Relaxed structures: GaTaO4

The amount of C in GaTaO4 was varied, by putting it in place of one O atom (next to 2 Ga and 1 Ta) in cells of 48, 24 and 12 atoms. In each cell the atoms and the lattice relaxed.

C substituting for O (next to 2 Ga and 1 Ta) in GaTaO4 (P2/c), 3.12% C, relaxed in HSE06:
48
Lattice="4.4782 5.6112 4.9539 -4.5298 5.6757 -4.9794 -4.6671 5.6533 4.9994" pbc="T T T"
C -4.006 6.45 -3.327
O -5.912 7.911 -1.999
Ga -4.571 6.566 -1.355
Ta -2.333 9.477 -1.266
Ta -2.235 3.814 -1.216
Ta -6.854 9.521 -1.188
O -3.536 4.96 -0.463
O -8.195 10.624 -0.498
O -3.351 7.859 -0.411
O -3.507 10.675 -0.383
O -1.275 3.53 0.439
O -1.092 6.318 0.399
O -1.271 9.138 0.392
O -5.872 9.146 0.461
O -0.698 0.983 0.813
Ta -2.335 7.486 1.232
Ga -4.619 10.42 1.25
Ga -0.027 4.767 1.255
Ga 0.041 10.152 1.315
O -3.564 6.276 2.038
O 1.217 3.492 2.068
O 1.011 6.266 2.075
O 1.224 8.956 2.119
O -3.435 9.101 2.067
O -3.621 11.955 2.108
O -1.092 4.993 2.911
O -5.851 7.794 2.943
O -1.312 7.809 2.866
O -1.214 10.525 2.887
O -5.768 10.679 2.874
O -5.97 13.432 2.915
Ga -4.573 6.527 3.714
Ga -0.086 6.548 3.715
Ta -2.45 9.464 3.742
Ga -4.688 12.215 3.769
O -3.392 7.804 4.506
O 1.208 7.74 4.574
O -3.675 10.656 4.58
O -3.453 13.469 4.625
O -1.143 11.923 5.318
O -1.148 6.259 5.36
O -1.387 9.11 5.379
Ta -2.379 7.463 6.199
Ga -0.135 10.391 6.172
Ta -2.379 13.044 6.223
Ta 2.103 7.531 6.293
O 1.089 9.089 7.047
O -1.217 10.644 7.882

C substituting for O (next to 2 Ga and 1 Ta) in GaTaO4 (P2/c), 3.12% C, relaxed in PBEsol:
48
Lattice="4.4772 5.6122 4.9565 -4.5327 5.6774 -4.9793 -4.6709 5.6575 5.0028" pbc="T T T"
C -4.013 6.461 -3.343
O -5.908 7.915 -1.997
Ga -4.569 6.563 -1.36
Ta -2.341 9.476 -1.261
Ta -2.237 3.811 -1.217
Ta -6.86 9.52 -1.182
O -3.54 4.965 -0.463
O -8.208 10.629 -0.487
O -3.362 7.866 -0.41
O -3.511 10.685 -0.377
O -1.275 3.529 0.443
O -1.097 6.316 0.4
O -1.272 9.138 0.393
O -5.872 9.143 0.471
O -0.696 0.989 0.825
Ta -2.338 7.497 1.235
Ga -0.029 4.769 1.257
Ga 0.044 10.155 1.314
Ga -4.623 10.427 1.255
O -3.564 6.275 2.043
O 1.213 3.485 2.066
O 1.012 6.263 2.08
O 1.217 8.949 2.124
O -3.445 9.098 2.07
O -3.626 11.955 2.117
O -1.098 4.995 2.911
O -5.851 7.806 2.948
O -1.309 7.818 2.871
O -1.216 10.533 2.878
O -5.781 10.695 2.872
O -5.971 13.444 2.927
Ga -4.58 6.53 3.717
Ga -0.09 6.548 3.717
Ta -2.452 9.463 3.746
Ga -4.693 12.22 3.775
O -3.397 7.81 4.51
O 1.2 7.745 4.573
O -3.677 10.663 4.586
O -3.461 13.479 4.63
O -1.147 11.922 5.314
O -1.157 6.254 5.359
O -1.383 9.108 5.383
Ta -2.375 7.471 6.208
Ga -0.139 10.399 6.178
Ta -2.38 13.049 6.228
Ta 2.095 7.543 6.296
O 1.075 9.092 7.058
O -1.226 10.654 7.883

C substituting for O (next to 2 Ga and 1 Ta) in GaTaO4 (P2/c), 3.12% C, relaxed in r2SCAN:
48
Lattice="4.4769 5.6166 4.9515 -4.521 5.6731 -4.9747 -4.6677 5.6527 5.0057" pbc="T T T"
C -3.983 6.444 -3.313
O -5.898 7.905 -1.99
Ga -4.567 6.565 -1.346
Ta -2.326 9.482 -1.263
Ta -2.231 3.817 -1.215
Ta -6.843 9.52 -1.179
O -3.532 4.966 -0.455
O -8.191 10.619 -0.481
O -3.355 7.858 -0.409
O -3.498 10.683 -0.373
O -1.266 3.527 0.441
O -1.091 6.312 0.399
O -1.263 9.138 0.396
O -5.859 9.143 0.471
O -0.701 0.968 0.808
Ta -2.335 7.485 1.236
Ga -0.028 4.769 1.254
Ga 0.044 10.158 1.311
Ga -4.614 10.421 1.256
O -3.561 6.271 2.049
O 1.213 3.497 2.064
O 1.013 6.265 2.079
O 1.221 8.961 2.119
O -3.437 9.102 2.071
O -3.615 11.951 2.119
O -1.093 4.996 2.909
O -1.303 7.811 2.87
O -1.208 10.534 2.883
O -5.767 10.688 2.877
O -5.955 13.435 2.928
O -5.843 7.795 2.954
Ga -4.575 6.527 3.725
Ga -0.084 6.55 3.717
Ta -2.443 9.469 3.746
Ga -4.683 12.216 3.778
O -3.393 7.805 4.511
O 1.201 7.745 4.572
O -3.671 10.662 4.589
O -3.454 13.47 4.63
O -1.141 11.922 5.319
O -1.148 6.255 5.357
O -1.375 9.114 5.382
Ta -2.375 7.463 6.205
Ga -0.132 10.395 6.177
Ta -2.379 13.044 6.23
Ta 2.098 7.531 6.291
O 1.083 9.092 7.047
O -1.219 10.653 7.883

C substituting for O (next to 2 Ga and 1 Ta) in GaTaO4 (P2/c), 3.12% C, relaxed in r2SCAN+rVV10:
48
Lattice="4.4656 5.6024 4.9366 -4.5055 5.6549 -4.9589 -4.6571 5.6352 4.9954" pbc="T T T"
C -3.963 6.424 -3.302
O -5.876 7.879 -1.981
Ga -4.55 6.543 -1.34
Ta -2.316 9.458 -1.259
Ta -2.222 3.809 -1.211
Ta -6.822 9.491 -1.172
O -3.522 4.957 -0.45
O -8.173 10.583 -0.47
O -3.351 7.838 -0.408
O -3.481 10.661 -0.364
O -1.259 3.51 0.442
O -1.089 6.289 0.398
O -1.257 9.107 0.395
O -5.838 9.109 0.476
O -0.698 0.958 0.798
Ta -2.331 7.461 1.235
Ga -0.028 4.753 1.251
Ga 0.046 10.126 1.304
Ga -4.601 10.388 1.256
O 1.208 3.485 2.054
O -3.551 6.248 2.053
O 1.012 6.244 2.078
O 1.217 8.931 2.114
O -3.431 9.071 2.069
O -3.604 11.911 2.121
O -1.091 4.984 2.899
O -1.295 7.794 2.864
O -1.203 10.509 2.867
O -5.758 10.667 2.866
O -5.93 13.404 2.929
O -5.824 7.777 2.952
Ga -4.567 6.509 3.725
Ga -0.084 6.534 3.707
Ta -2.432 9.443 3.74
Ga -4.669 12.183 3.773
O -3.384 7.786 4.502
O 1.194 7.73 4.559
O -3.66 10.634 4.581
O -3.445 13.434 4.621
O -1.148 6.229 5.337
O -1.137 11.882 5.302
O -1.363 9.084 5.37
Ta -2.367 7.437 6.194
Ga -0.129 10.363 6.164
Ta -2.37 13.002 6.217
Ta 2.091 7.503 6.272
O 1.077 9.063 7.029
O -1.219 10.63 7.859

C substituting for O (next to 2 Ga and 1 Ta) in GaTaO4 (P2/c), 6.25% C, relaxed in HSE06:
24
Lattice="-4.4455 0.0892 -4.9646 4.6537 -0.0252 -5.0759 4.6204 -5.7883 -0.019" pbc="T T T"
O 4.146 -4.724 -9.232
Ta 2.526 -3.759 -8.741
Ga 0.296 -1.061 -8.633
C 5.346 -4.978 -8.374
O 1.433 -2.305 -7.867
O 3.48 -3.432 -7.063
O -0.922 -0.771 -7.024
Ga 4.726 -4.864 -6.397
Ta 2.479 -1.832 -6.23
O 1.421 -3.482 -5.469
O 5.986 -3.628 -5.449
O 1.236 -0.632 -5.446
O 3.675 -5.067 -4.678
O 3.467 -2.182 -4.592
O -1.182 -2.085 -4.53
Ta 2.446 -3.907 -3.807
Ga 0.118 -0.867 -3.81
O 5.755 -5.138 -3.001
O 1.311 -2.22 -2.977
O 3.339 -3.676 -2.096
O -1.078 -0.567 -2.095
Ga 4.74 -4.873 -1.355
Ta 2.22 -1.921 -1.277
O 0.98 -0.723 -0.571

C substituting for O (next to 2 Ga and 1 Ta) in GaTaO4 (P2/c), 6.25% C, relaxed in PBEsol:
24
Lattice="-4.4504 0.0887 -4.9674 4.6485 -0.0295 -5.0696 4.6225 -5.7926 -0.0171" pbc="T T T"
O 4.146 -4.725 -9.221
Ta 2.513 -3.761 -8.739
Ga 0.309 -1.063 -8.643
C 5.34 -4.976 -8.387
O 1.412 -2.323 -7.856
O 3.483 -3.436 -7.061
O -0.926 -0.768 -7.034
Ga 4.729 -4.874 -6.4
Ta 2.473 -1.847 -6.222
O 1.413 -3.484 -5.463
O 5.974 -3.634 -5.446
O 1.232 -0.629 -5.442
O 3.672 -5.074 -4.681
O 3.467 -2.195 -4.585
O -1.188 -2.084 -4.53
Ta 2.457 -3.903 -3.798
Ga 0.112 -0.867 -3.805
O 5.755 -5.152 -2.987
O 1.305 -2.231 -2.978
O 3.338 -3.673 -2.077
O -1.089 -0.564 -2.109
Ga 4.734 -4.878 -1.343
Ta 2.221 -1.926 -1.277
O 0.965 -0.73 -0.563

C substituting for O (next to 2 Ga and 1 Ta) in GaTaO4 (P2/c), 6.25% C, relaxed in r2SCAN:
24
Lattice="-4.4428 0.0772 -4.9577 4.6565 -0.0209 -5.0738 4.61 -5.78 -0.0261" pbc="T T T"
O 4.142 -4.741 -9.247
Ta 2.514 -3.772 -8.738
Ga 0.305 -1.059 -8.65
C 5.362 -4.978 -8.364
O 1.423 -2.31 -7.868
O 3.485 -3.435 -7.061
O -0.921 -0.764 -7.032
Ga 4.721 -4.86 -6.395
Ta 2.476 -1.831 -6.231
O 5.976 -3.625 -5.453
O 1.413 -3.481 -5.467
O 1.234 -0.627 -5.438
O 3.67 -5.071 -4.683
O 3.47 -2.181 -4.595
O -1.177 -2.096 -4.526
Ta 2.444 -3.904 -3.804
Ga 0.113 -0.869 -3.802
O 5.745 -5.135 -2.991
O 1.304 -2.216 -2.977
O 3.342 -3.662 -2.089
O -1.084 -0.563 -2.1
Ga 4.722 -4.865 -1.343
Ta 2.23 -1.913 -1.28
O 0.972 -0.727 -0.559

C substituting for O (next to 2 Ga and 1 Ta) in GaTaO4 (P2/c), 6.25% C, relaxed in r2SCAN+rVV10:
24
Lattice="-4.4307 0.068 -4.9391 4.6441 -0.018 -5.0551 4.5901 -5.7595 -0.0299" pbc="T T T"
O 4.128 -4.74 -9.231
Ta 2.496 -3.777 -8.707
Ga 0.31 -1.06 -8.632
C 5.351 -4.963 -8.337
O 1.411 -2.315 -7.84
O 3.478 -3.424 -7.039
O -0.921 -0.757 -7.017
Ga 4.707 -4.844 -6.375
Ta 2.467 -1.826 -6.211
O 5.95 -3.609 -5.435
O 1.404 -3.468 -5.447
O 1.232 -0.618 -5.415
O 3.655 -5.063 -4.673
O 3.461 -2.179 -4.58
O -1.173 -2.1 -4.509
Ta 2.435 -3.895 -3.788
Ga 0.107 -0.871 -3.784
O 5.722 -5.122 -2.971
O 1.296 -2.211 -2.968
O 3.333 -3.639 -2.073
O -1.093 -0.553 -2.103
Ga 4.696 -4.844 -1.325
Ta 2.231 -1.904 -1.278
O 0.959 -0.731 -0.55

C substituting for O (next to 2 Ga and 1 Ta) in GaTaO4 (P2/c), 12.5% C, relaxed in HSE06:
12
Lattice="-4.5387 -0.1331 0.1515 0.2086 0.0528 -5.113 -0.1625 -5.7795 0.0581" pbc="T T T"
O -0.795 -4.882 -4.614
O -1.103 -1.983 -4.598
Ga -4.19 -0.994 -3.817
Ta -2.137 -3.952 -3.648
O -3.285 -2.511 -2.86
C -3.191 -5.501 -2.679
O -1.921 -0.434 -2.129
O -1.126 -3.502 -2.01
Ga -4.405 -4.913 -1.088
Ta -2.297 -2.035 -1.115
O -3.766 -0.975 -0.485
O -3.279 -3.61 -0.226

C substituting for O (next to 2 Ga and 1 Ta) in GaTaO4 (P2/c), 12.5% C, relaxed in PBEsol:
12
Lattice="-4.5071 -0.1047 0.1514 0.2062 0.07 -5.1167 -0.1242 -5.7868 0.0789" pbc="T T T"
O -0.751 -4.866 -4.611
O -1.1 -1.978 -4.55
Ga -4.149 -0.952 -3.808
Ta -2.082 -3.896 -3.657
O -3.256 -2.485 -2.845
C -3.107 -5.468 -2.657
O -1.911 -0.401 -2.117
O -1.081 -3.476 -2.003
Ga -4.364 -4.915 -1.084
Ta -2.258 -2.025 -1.107
O -3.762 -0.979 -0.5
O -3.237 -3.592 -0.227

C substituting for O (next to 2 Ga and 1 Ta) in GaTaO4 (P2/c), 12.5% C, relaxed in r2SCAN:
12
Lattice="-4.5233 -0.1213 0.1517 0.208 0.0552 -5.1139 -0.1467 -5.7809 0.0614" pbc="T T T"
O -0.777 -4.886 -4.621
O -1.097 -1.985 -4.58
Ga -4.175 -0.986 -3.81
Ta -2.115 -3.939 -3.652
O -3.273 -2.499 -2.86
C -3.171 -5.483 -2.678
O -1.897 -0.414 -2.128
O -1.101 -3.489 -2.009
Ga -4.393 -4.916 -1.082
Ta -2.277 -2.028 -1.115
O -3.757 -0.973 -0.485
O -3.262 -3.606 -0.231

C substituting for O (next to 2 Ga and 1 Ta) in GaTaO4 (P2/c), 12.5% C, relaxed in r2SCAN+rVV10:
12
Lattice="-4.4832 -0.1036 0.1555 0.2102 0.0602 -5.1078 -0.1231 -5.7649 0.0682" pbc="T T T"
O -0.747 -4.874 -4.61
O -1.088 -1.982 -4.549
Ga -4.127 -0.965 -3.798
Ta -2.071 -3.905 -3.652
O -3.24 -2.474 -2.845
C -3.113 -5.446 -2.664
O -1.855 -0.386 -2.115
O -1.068 -3.461 -2
Ga -4.349 -4.9 -1.081
Ta -2.242 -2.008 -1.115
O -3.735 -0.968 -0.489
O -3.226 -3.586 -0.229
